Relaxed point defects in NiSi2 (Fm-3m)

Each is one defect in a periodic cell, named by the atoms that it adds and removes. Nearby atoms may have rearranged, and its site needn't be the most stable one. Unless it was free, the lattice is the bulk crystal's, which may come from another functional.

One interstitial H atom (HNi16Si32), relaxed in LDA with the lattice free:
49
Lattice="5.3473 -5.3473 -5.3473 5.3472 5.3472 5.3474 5.3474 -5.3473 5.3472" pbc="T T T"
Ni 5.346 -2.679 -2.676
Si 9.351 -6.684 -1.334
Si 6.689 -4.01 -1.345
Si 9.351 -4.021 -1.334
Si 4.015 -1.348 -1.334
Si 6.678 -1.348 -1.334
Ni 8.021 -2.678 -0.004
Ni 5.346 -0.006 -0.002
Ni 10.694 -0.005 0.04
Si 9.362 -6.696 1.328
Si 9.362 -4.01 1.328
Si 4.003 -1.337 1.328
Si 6.689 -1.337 1.328
Si 9.351 -1.348 1.339
Si 1.342 1.338 1.339
Si 4.003 1.326 1.328
Si 6.689 1.326 1.328
Si 9.351 1.337 1.339
Si 6.655 -4.044 1.362
Ni 8.062 -5.352 2.671
Ni 13.324 -5.352 2.67
Ni 10.693 -2.679 2.671
Ni 5.347 -2.637 2.671
Ni 2.672 -0.005 2.671
Ni 8.02 -0.006 2.671
Ni 5.347 2.625 2.67
Si 6.655 -4.044 3.98
Si 9.362 -4.01 4.014
Si 12.025 -4.01 4.014
Si 6.689 -1.337 4.014
Si 9.351 -1.348 4.002
Si 12.036 -1.348 4.003
Si 6.689 1.326 4.014
Si 9.351 1.337 4.003
Ni 8.02 -2.679 5.345
Ni 13.368 -2.679 5.344
Ni 5.346 -0.005 5.345
Ni 10.694 -0.005 5.302
Ni 8.02 2.669 5.344
Si 6.678 -1.348 6.675
Si 9.385 -1.314 6.71
Si 12.002 -1.314 6.709
Si 6.678 1.338 6.675
Si 9.385 1.303 6.709
Si 6.689 3.999 6.687
H 10.694 -0.005 8.017
Si 9.386 -1.313 9.326
Si 12.002 -1.314 9.326
Si 9.385 1.303 9.326
